Relaxed point defects in Mg3Sn2O7 (Cmc21)

Each is one defect in a periodic cell, named by the atoms that it adds and removes. Nearby atoms may have rearranged, and its site needn't be the most stable one. Unless it was free, the lattice is the bulk crystal's, which may come from another functional.

O in place of one Mg atom (Mg23O57Sn16, charge -4), loosely relaxed in r2SCAN:
96
Lattice="0 0 10.8412 9.1964 2.6561 5.4206 0 10.6243 5.4206" pbc="T T T"
Mg 0.12 3.904 2.609
Sn 1.946 1.408 2.937
O 0.005 5.904 3.395
O 1.511 3.214 3.866
O 6.648 2.892 4.505
O 2.583 5.632 4.59
O 3.877 3.257 5.293
Mg 0.016 6.569 5.447
Mg 0.017 1.07 5.719
Sn 1.984 3.968 5.692
Sn 1.855 9.295 5.693
Mg 5.601 4.089 5.928
Mg 3.669 1.353 6.044
Mg 3.628 6.711 5.988
O 0.005 4.652 6.186
O 1.472 2.178 6.514
O 7.55 4.887 6.485
O 1.51 7.382 6.48
O 2.727 5.057 7.237
O 6.557 7.695 7.241
O 6.571 2.348 7.276
O 2.61 10.376 7.257
O 3.76 1.906 8.012
O 5.339 4.689 7.985
O 3.862 7.371 7.973
O 5.375 10.047 7.955
Sn 7.252 4.049 8.305
Sn 1.72 1.282 8.403
Mg 0.021 3.892 8.384
Sn 1.98 6.627 8.352
Sn 7.227 9.276 8.354
Mg 3.734 3.771 8.636
Mg 5.55 6.569 8.664
Mg 3.661 9.258 8.662
Mg 5.555 11.955 8.711
O 9.193 3.493 8.822
O 0.008 5.975 8.796
O 1.813 3.522 9.098
O 7.741 5.9 9.142
O 1.577 8.479 9.123
O 0.01 1.959 9.255
O 7.8 11.019 9.297
O 6.623 2.988 9.951
O 6.587 8.257 9.964
O 2.588 10.973 9.986
O 2.347 5.925 10.226
O 3.872 3.278 10.729
O 5.39 5.871 10.653
O 3.863 8.566 10.658
O 5.394 11.234 10.691
O 0.003 9.754 10.767
Mg 0.012 6.577 10.856
Sn 1.972 4.002 11.042
Sn 7.272 6.609 11.045
Sn 1.997 9.265 11.028
Sn 7.304 11.933 11.107
Mg 3.689 1.368 11.394
Mg 3.783 6.703 11.41
Mg 5.561 9.349 11.397
Mg 5.608 3.99 11.465
O 9.179 12.373 11.809
O 7.731 4.814 11.878
O 7.685 10.009 11.873
O 1.276 7.645 12.106
O 1.321 2.467 12.176
O 6.569 2.309 12.624
O 6.461 7.68 12.595
O 2.616 5.011 12.724
O 2.618 10.273 12.657
O 9.194 2.796 13.099
O 3.841 2.047 13.388
O 5.447 4.592 13.418
O 3.813 7.363 13.375
O 5.344 9.964 13.38
Sn 7.23 9.249 13.74
Sn 7.491 3.952 13.814
Sn 1.967 6.626 13.799
Mg 9.188 12.135 13.907
Mg 5.494 6.469 14.03
Mg 3.711 3.907 14.13
Mg 3.633 9.274 14.121
Mg 5.517 11.836 14.055
O 7.413 6.18 14.475
O 7.637 11.094 14.544
O 1.399 8.391 14.715
O 2.514 10.921 15.422
O 6.817 8.551 15.592
O 5.303 6.004 16.064
O 3.769 8.601 16.098
O 5.339 11.189 16.063
Sn 7.228 6.656 16.431
Sn 7.2 11.914 16.426
Mg 5.437 9.326 16.842
O 9.175 7.357 16.928
O 7.913 10.289 17.504
Mg 9.187 11.519 18.79

O in place of one Mg atom (Mg23O57Sn16, charge -1, atomic moments summing to 0.9 μB), loosely relaxed in r2SCAN:
96
Lattice="0 0 10.8412 9.1964 2.6561 5.4206 0 10.6243 5.4206" pbc="T T T"
Mg 0.227 3.959 2.711
Sn 1.904 1.31 3.017
O 1.185 2.918 4.179
O 2.352 5.829 4.879
O 3.793 3.337 5.211
Mg 0.242 6.683 5.418
Mg 0.247 1.344 5.461
Sn 1.932 3.996 5.729
Sn 1.897 9.354 5.739
Mg 5.569 4.042 5.851
Mg 3.862 1.459 5.95
Mg 3.823 6.772 5.965
O 7.678 4.88 6.361
O 1.322 7.619 6.845
O 1.231 2.405 6.875
O 6.512 7.696 7.027
O 6.524 2.398 7.051
O 2.469 4.878 7.511
O 2.32 10.069 7.672
O 5.397 4.679 7.812
O 5.406 10.043 7.781
O 3.787 1.924 7.95
O 3.842 7.278 7.996
Mg 0.216 3.969 8.093
Mg 0.234 9.256 8.145
Sn 7.309 9.295 8.177
Sn 7.271 3.92 8.286
Sn 1.878 1.319 8.542
Sn 1.965 6.618 8.466
Mg 5.655 6.553 8.534
Mg 3.896 9.156 8.633
Mg 3.774 3.798 8.668
O 9.144 3.241 8.828
O 9.161 8.555 8.795
O 7.704 5.851 8.955
O 1.523 3.166 9.372
O 1.217 8.223 9.59
O 6.5 8.241 9.733
O 6.477 2.9 9.808
O 2.344 5.855 10.367
O 2.319 11.174 10.354
O 5.411 5.899 10.498
O 5.416 11.247 10.504
O 3.807 8.689 10.65
O 3.836 3.368 10.739
Mg 0.256 6.67 10.824
Sn 7.307 6.648 10.886
Sn 7.344 11.975 10.896
Sn 1.922 3.959 11.167
Sn 1.94 9.317 11.169
Mg 5.655 9.385 11.237
Mg 5.655 4.059 11.292
Mg 3.899 6.8 11.335
Mg 3.926 1.477 11.355
O 9.165 7.388 11.511
O 7.697 10.026 11.648
O 9.16 12.427 11.624
O 7.72 4.766 11.679
O 1.21 7.697 12.288
O 1.206 2.479 12.374
O 6.51 2.369 12.48
O 6.498 7.679 12.452
O 2.344 4.788 13.058
O 2.337 10.083 13.054
O 5.419 4.713 13.235
O 5.394 10.034 13.187
O 3.795 1.93 13.379
O 3.803 7.287 13.355
Mg 0.234 9.255 13.523
Sn 7.342 3.984 13.633
Sn 7.307 9.304 13.566
Sn 1.941 6.632 13.866
Mg 5.621 6.571 13.946
O 9.173 3.204 14.024
Mg 3.876 3.822 14.033
Mg 5.623 11.869 13.959
Mg 3.869 9.187 14.087
O 9.166 8.557 14.213
O 7.723 5.912 14.378
O 7.718 11.173 14.383
O 1.217 8.231 14.991
O 6.464 8.298 15.136
O 6.536 2.976 15.214
O 2.506 11.113 15.726
O 5.413 5.922 15.945
O 5.419 11.192 15.913
O 3.779 8.65 16.106
Sn 7.298 6.767 16.236
Sn 7.302 11.929 16.329
O 8.739 4.351 16.471
Mg 5.606 9.364 16.683
O 9.155 7.384 16.903
O 9.162 12.656 16.887
O 7.732 10.045 17.093
Mg 5.656 11.886 19.398
O 7.717 11.18 19.799

O in place of one Mg atom (Mg23O57Sn16, charge -3, atomic moments summing to 0.9 μB), loosely relaxed in r2SCAN:
96
Lattice="0 0 10.8412 9.1964 2.6561 5.4206 0 10.6243 5.4206" pbc="T T T"
Mg 0.118 3.938 2.641
Sn 1.92 1.41 2.944
O 0.012 5.926 3.394
O 1.439 3.173 3.925
O 6.539 2.897 4.49
O 2.594 5.639 4.604
O 3.853 3.273 5.298
Mg 0.029 6.614 5.423
Mg 0.05 1.163 5.636
Sn 1.977 3.979 5.693
Sn 1.872 9.323 5.663
Mg 5.583 4.089 5.935
Mg 3.664 6.733 5.963
Mg 3.695 1.374 6.054
O 7.539 4.852 6.472
O 1.528 7.405 6.477
O 1.398 2.256 6.617
O 6.566 7.7 7.209
O 6.602 2.321 7.279
O 2.605 5 7.329
O 2.579 10.372 7.285
O 5.378 10.053 7.928
O 3.754 1.962 8.011
O 5.312 4.679 7.974
O 3.866 7.369 7.958
Mg 0.06 4.089 8.164
Sn 7.238 4.034 8.301
Sn 1.985 6.676 8.348
Sn 7.235 9.287 8.34
Mg 0.005 9.461 8.349
Sn 1.774 1.298 8.455
Mg 5.557 6.565 8.647
Mg 3.69 9.258 8.647
Mg 3.66 3.815 8.667
Mg 5.541 11.953 8.703
O 0.016 6.019 8.787
O 9.171 3.431 8.864
O 7.724 5.891 9.122
O 1.582 3.319 9.173
O 1.539 8.497 9.166
O 7.792 11.062 9.239
O 6.576 2.973 9.934
O 6.578 8.263 9.947
O 2.541 11.032 10.038
O 2.395 5.832 10.163
O 5.38 5.888 10.645
O 3.861 8.583 10.648
O 3.818 3.273 10.714
O 5.388 11.237 10.67
Mg 0.034 6.613 10.841
Sn 7.265 6.614 11.02
Sn 2.006 9.296 11.043
O 0.01 9.803 11.024
Sn 1.929 3.983 11.073
Sn 7.305 11.965 11.059
Mg 3.747 1.352 11.412
Mg 5.589 4.011 11.441
Mg 3.76 6.703 11.4
Mg 5.574 9.369 11.376
O 9.19 7.35 11.56
O 7.682 10.033 11.845
O 9.186 12.358 11.764
O 7.724 4.818 11.864
O 1.323 7.623 12.077
O 1.235 2.489 12.227
O 6.56 2.323 12.624
O 6.555 7.66 12.636
O 2.592 5.002 12.744
O 2.606 10.289 12.692
O 9.183 2.918 13.152
Mg 0.002 8.92 13.31
O 3.818 2.062 13.384
O 5.448 4.648 13.396
O 3.842 7.368 13.374
O 5.366 10.009 13.362
Sn 7.244 9.307 13.721
Sn 7.426 3.955 13.827
Sn 1.985 6.647 13.803
Mg 5.576 6.52 14.036
Mg 3.745 3.933 14.133
Mg 3.676 9.287 14.124
Mg 5.495 11.889 14.067
O 7.66 5.984 14.484
O 7.742 11.086 14.595
O 1.389 8.411 14.695
O 9.194 3.852 15.034
O 2.63 10.921 15.428
O 6.744 8.424 15.472
O 5.351 5.993 16.023
O 5.379 11.174 16.049
O 3.784 8.603 16.093
Sn 7.27 6.625 16.423
Sn 7.216 11.935 16.427
Mg 5.483 9.299 16.811
O 9.167 7.389 16.929
O 7.896 10.255 17.46

Mg in place of one O atom (Mg25O55Sn16, charge +2), relaxed in r2SCAN:
96
Lattice="0 0 10.8412 9.1964 2.6561 5.4206 0 10.6243 5.4206" pbc="T T T"
Mg 0.211 3.986 2.68
Sn 2.015 1.397 2.946
O 0.025 5.942 3.316
O 1.164 2.913 4.137
O 6.528 2.963 4.441
O 2.576 5.693 4.612
O 3.786 3.306 5.27
Mg 0.225 1.55 5.516
Sn 1.936 4.057 5.676
Mg 3.765 6.784 5.816
Mg 5.597 4.071 5.913
Mg 3.768 1.427 6.039
O 7.704 4.754 6.258
O 1.401 7.462 6.459
O 1.223 2.47 6.869
O 6.546 7.723 7.141
O 6.477 2.351 7.181
O 2.652 10.335 7.295
O 2.387 4.816 7.509
Mg 0.003 8.237 7.566
O 3.863 7.325 7.839
O 5.441 4.694 7.868
O 5.443 10.076 7.892
O 3.772 2.038 8.017
Mg 0.217 4.038 8.101
Sn 7.368 4.004 8.253
Sn 7.285 9.297 8.27
Sn 1.908 1.365 8.426
Sn 2.061 6.615 8.37
Mg 5.635 6.539 8.532
Mg 3.779 9.205 8.559
Mg 3.828 3.915 8.687
O 0.041 6.129 8.706
Mg 5.519 11.95 8.685
O 7.69 5.964 9.018
O 1.413 8.565 9.096
O 1.17 2.974 9.541
O 7.953 10.918 9.453
O 6.486 2.902 9.925
O 6.775 8.418 10.015
O 2.606 5.668 10.064
O 2.262 11.139 10.173
O 5.385 6.011 10.53
O 3.839 8.682 10.54
O 5.349 11.233 10.598
O 3.791 3.281 10.684
Mg 8.959 9.257 10.667
Mg 0.212 1.318 10.85
Sn 7.281 6.648 10.961
Sn 7.208 12.007 11.022
Sn 1.939 4 11.108
Sn 1.997 9.29 11.096
Mg 5.536 4.152 11.235
O 0.001 10.105 11.177
Mg 3.747 6.817 11.274
Mg 5.56 9.382 11.329
Mg 3.751 1.386 11.403
O 9.155 7.4 11.494
O 9.19 12.555 11.639
O 7.678 4.766 11.744
O 1.508 7.453 11.811
O 7.719 10.157 11.998
O 1.192 2.382 12.248
O 6.495 7.679 12.602
O 2.571 10.35 12.723
O 6.92 2.158 12.855
O 2.322 4.78 12.949
O 5.393 4.62 13.215
O 3.815 7.266 13.274
O 3.841 2.094 13.383
O 5.322 10.03 13.359
Sn 7.3 4.032 13.695
Sn 1.922 6.657 13.73
Sn 7.131 9.243 13.753
Mg 5.541 6.459 13.908
Mg 3.657 9.144 13.985
Mg 3.792 3.968 14.133
Mg 5.523 11.938 14.077
O 9.164 3.255 14.202
O 7.682 5.953 14.402
O 1.499 8.54 14.523
O 7.84 11.18 14.571
Mg 9.187 12.667 14.636
O 6.936 8.548 15.588
O 2.274 11.171 15.667
O 5.41 5.994 15.916
O 3.81 8.655 15.986
O 5.367 11.171 16.058
Mg 9.073 9.249 16.231
Sn 7.308 6.624 16.375
Sn 1.931 9.307 16.44
Sn 7.166 11.949 16.482
Mg 5.479 9.313 16.804
O 9.178 7.372 16.911
O 8.042 10.395 17.522
Mg 8.973 11.953 18.956

Mg in place of one O atom (Mg25O55Sn16, charge +4), loosely relaxed in r2SCAN:
96
Lattice="0 0 10.8412 9.1964 2.6561 5.4206 0 10.6243 5.4206" pbc="T T T"
Sn 2.105 1.485 2.839
O 0.004 6.019 3.356
O 1.321 3.141 3.736
O 6.659 3.064 4.612
O 2.564 5.66 4.566
O 3.732 3.213 5.193
Sn 1.887 3.978 5.583
Mg 5.383 4.035 5.917
Mg 3.724 6.707 5.908
Mg 3.737 1.438 6.095
O 1.395 7.484 6.48
O 1.338 2.296 6.633
O 7.917 4.868 6.612
O 6.522 2.382 7.277
O 2.508 4.935 7.276
O 6.719 7.583 7.322
O 2.63 10.337 7.308
O 5.415 10.058 7.832
O 5.256 4.747 7.917
O 3.839 7.343 7.868
O 3.821 2.073 7.974
Mg 0.086 4.046 8.104
Mg 9.081 6.742 8.108
Sn 7.078 4.121 8.27
Sn 2.032 6.595 8.329
Sn 7.255 9.326 8.299
Sn 1.941 1.4 8.372
Mg 3.786 9.189 8.5
Mg 5.586 11.923 8.629
Mg 3.615 3.926 8.691
Mg 5.51 6.624 8.674
O 0.014 0.665 8.837
O 1.338 8.449 9.149
O 1.505 3.197 9.25
O 7.72 5.806 9.22
O 7.692 11.187 9.166
Mg 0.012 9.899 9.376
O 7.703 3.07 9.847
O 1.524 11.06 9.874
O 2.548 5.687 10.023
O 6.648 8.357 9.988
O 3.804 8.681 10.488
O 5.356 5.948 10.638
O 5.313 11.272 10.611
O 3.898 3.318 10.651
Mg 9.17 9.177 10.749
Mg 0.044 6.538 10.815
Sn 7.226 6.646 11.045
Sn 7.19 11.99 11.035
Sn 1.975 3.984 11.077
Mg 9.166 3.988 11.061
Sn 1.993 9.227 11.094
Mg 3.73 1.439 11.298
Mg 5.495 9.382 11.317
Mg 3.681 6.731 11.36
O 0.03 4.66 11.518
O 9.165 7.333 11.483
Mg 5.408 4.173 11.58
O 0.005 9.835 11.563
O 9.19 12.591 11.646
O 1.51 2.113 11.86
O 1.466 7.45 11.882
O 7.759 10.152 11.891
O 7.705 4.891 11.99
O 6.582 2.452 12.609
O 2.641 10.429 12.56
O 2.605 4.975 12.718
O 6.6 7.609 12.707
Mg 9.179 10.959 12.952
O 3.799 7.422 13.305
O 5.35 9.994 13.297
O 3.928 2.127 13.351
O 5.38 4.779 13.465
Sn 1.958 6.668 13.739
Sn 7.258 4.09 13.811
Sn 7.161 9.235 13.761
Mg 5.476 11.822 13.977
Mg 3.71 4.021 14.136
Mg 5.456 6.654 14.116
O 9.188 8.709 14.138
Mg 3.633 9.278 14.06
O 7.813 11.131 14.536
O 1.462 8.509 14.606
O 7.901 5.811 14.697
O 6.603 8.284 15.42
O 2.618 10.953 15.375
O 5.419 11.332 15.943
O 5.411 5.908 16.077
O 3.838 8.597 16.054
Mg 9.194 3.9 16.289
Sn 7.28 6.615 16.467
Sn 1.993 9.323 16.462
Sn 7.223 11.894 16.538
Mg 5.53 9.381 16.731
O 7.753 10.083 17.266
Mg 9.194 12.044 19.044

Mg in place of one O atom (Mg25O55Sn16, charge +3, atomic moments summing to 0.6 μB), loosely relaxed in r2SCAN:
96
Lattice="0 0 10.8412 9.1964 2.6561 5.4206 0 10.6243 5.4206" pbc="T T T"
Mg 0.21 3.967 2.672
Sn 2.116 1.454 2.956
O 0.024 5.928 3.317
O 1.135 2.873 4.142
O 6.543 2.968 4.452
O 2.581 5.677 4.614
O 3.759 3.279 5.245
Mg 0.236 1.532 5.549
Sn 1.93 9.312 5.615
Sn 1.914 4.047 5.673
Mg 3.762 6.8 5.809
Mg 5.539 4.084 5.861
Mg 3.747 1.409 6.058
O 7.695 4.744 6.286
O 1.399 7.46 6.445
O 1.235 2.462 6.882
O 6.471 2.368 7.203
O 6.555 7.711 7.152
O 2.658 10.364 7.317
O 2.341 4.806 7.515
O 5.333 4.741 7.824
O 3.852 7.339 7.828
O 5.451 10.079 7.886
O 3.775 2.033 8.033
Mg 0.238 4.045 8.108
Sn 7.198 4.055 8.216
Sn 7.296 9.297 8.269
Sn 1.906 1.358 8.441
Sn 2.062 6.611 8.37
Mg 5.593 6.583 8.545
Mg 3.78 9.208 8.556
Mg 3.768 3.918 8.697
O 0.035 6.136 8.698
Mg 5.567 11.949 8.684
O 7.692 5.902 9.004
O 1.428 8.549 9.086
Mg 0.041 10.007 9.169
O 7.943 10.921 9.467
O 1.178 2.965 9.563
O 6.568 2.955 9.899
O 6.756 8.386 9.991
O 2.614 5.651 10.059
O 2.196 11.122 10.134
O 5.387 6 10.522
O 3.842 8.686 10.538
O 5.344 11.247 10.611
O 3.808 3.282 10.69
Mg 8.96 9.257 10.664
Mg 0.219 1.311 10.868
Sn 7.277 6.637 10.965
Sn 7.211 12.007 11.042
Sn 1.942 3.992 11.123
Sn 1.987 9.268 11.083
O 0.003 10.108 11.136
Mg 5.548 4.155 11.252
Mg 3.752 6.815 11.273
Mg 5.568 9.385 11.322
Mg 3.78 1.388 11.381
O 9.144 7.393 11.476
O 9.187 12.568 11.722
O 7.692 4.768 11.751
O 1.515 7.432 11.805
O 7.702 10.15 11.991
O 1.184 2.358 12.285
O 6.498 7.674 12.603
O 2.57 10.359 12.696
O 6.941 2.17 12.838
O 2.313 4.756 12.966
Mg 9.191 10.845 12.997
O 5.412 4.634 13.219
O 3.81 7.254 13.277
O 3.919 2.133 13.359
O 5.312 10.017 13.363
Sn 7.315 4.04 13.697
Sn 1.915 6.649 13.731
Sn 7.126 9.24 13.755
Mg 5.546 6.467 13.905
Mg 3.642 9.135 13.979
Mg 3.816 4.008 14.134
Mg 5.52 11.907 14.07
O 9.167 3.246 14.217
O 7.698 5.96 14.415
O 1.498 8.545 14.525
O 7.84 11.203 14.55
O 6.949 8.562 15.6
O 2.275 11.17 15.684
O 5.407 5.997 15.907
O 3.812 8.676 15.992
O 5.403 11.204 16.044
Mg 9.076 9.235 16.234
Sn 7.306 6.628 16.377
Sn 7.218 11.953 16.468
Mg 5.485 9.332 16.796
O 9.179 7.356 16.914
O 8.062 10.399 17.53
Mg 8.973 11.947 18.974

Mg in place of one O atom (Mg25O55Sn16, charge +1, atomic moments summing to 0.8 μB), loosely relaxed in r2SCAN:
96
Lattice="0 0 10.8412 9.1964 2.6561 5.4206 0 10.6243 5.4206" pbc="T T T"
Mg 0.227 3.954 2.687
Sn 1.951 1.269 2.971
O 0.027 5.928 3.305
O 1.17 2.938 4.164
O 6.526 2.962 4.433
O 2.55 5.709 4.625
O 3.807 3.359 5.281
Mg 0.229 1.578 5.496
Sn 1.931 4.061 5.679
Mg 3.769 6.772 5.81
Mg 5.614 4.095 5.896
Mg 3.864 1.496 6.023
O 7.687 4.767 6.228
O 0.002 9.896 6.245
O 1.412 7.455 6.475
O 1.193 2.484 6.886
O 6.399 2.339 7.142
O 6.543 7.731 7.129
O 2.817 10.27 7.194
O 2.372 4.816 7.519
Mg 0.017 8.232 7.575
O 3.876 7.316 7.835
O 5.412 4.707 7.863
O 5.477 10.071 7.899
O 3.752 2.024 8.008
Mg 0.224 4.046 8.099
Sn 7.324 4.01 8.259
Sn 7.306 9.296 8.265
Sn 1.889 1.352 8.417
Sn 2.07 6.625 8.377
Mg 5.643 6.546 8.534
Mg 3.813 9.197 8.564
Mg 3.81 3.902 8.692
O 0.043 6.146 8.713
Mg 5.507 11.943 8.675
O 7.673 6.008 9.016
O 1.431 8.591 9.084
O 1.165 2.977 9.531
O 7.977 10.913 9.458
O 6.403 2.874 9.943
O 6.773 8.427 10.012
O 2.6 5.664 10.067
O 2.453 11.182 10.317
O 5.377 6.014 10.537
O 3.849 8.671 10.543
O 5.388 11.22 10.577
O 3.776 3.266 10.693
Mg 8.985 9.273 10.66
Mg 0.224 1.324 10.872
Sn 7.279 6.66 10.959
Sn 7.222 12.01 11.017
Sn 1.927 3.987 11.112
Sn 2.013 9.343 11.087
O 0.002 10.146 11.117
Mg 5.512 4.15 11.238
Mg 3.73 6.821 11.274
Mg 5.563 9.383 11.319
Mg 3.725 1.351 11.44
O 9.144 7.42 11.51
O 7.662 4.766 11.733
O 1.52 7.485 11.807
O 7.734 10.156 12
O 1.195 2.411 12.254
O 6.484 7.686 12.602
O 2.467 10.259 12.835
O 6.922 2.153 12.853
O 2.332 4.794 12.94
O 5.375 4.597 13.222
O 3.816 7.255 13.268
O 5.316 10.037 13.346
O 3.791 2.041 13.412
Sn 7.297 4.029 13.688
Sn 1.923 6.652 13.726
Sn 7.129 9.251 13.749
Mg 5.532 6.444 13.9
Mg 3.672 9.121 13.981
Mg 3.755 3.907 14.114
Mg 5.504 11.94 14.089
O 9.145 3.252 14.209
O 7.674 5.963 14.381
O 1.467 8.483 14.577
O 7.834 11.195 14.558
Mg 9.152 12.72 14.569
O 6.941 8.569 15.587
O 2.239 11.174 15.668
O 5.417 6.009 15.905
O 3.831 8.618 15.941
O 5.36 11.152 16.067
Mg 9.092 9.273 16.229
Sn 7.315 6.64 16.361
Sn 1.962 9.293 16.441
Sn 7.163 11.957 16.474
Mg 5.46 9.306 16.813
O 9.177 7.395 16.902
O 8.067 10.417 17.521
Mg 9.003 11.946 18.961
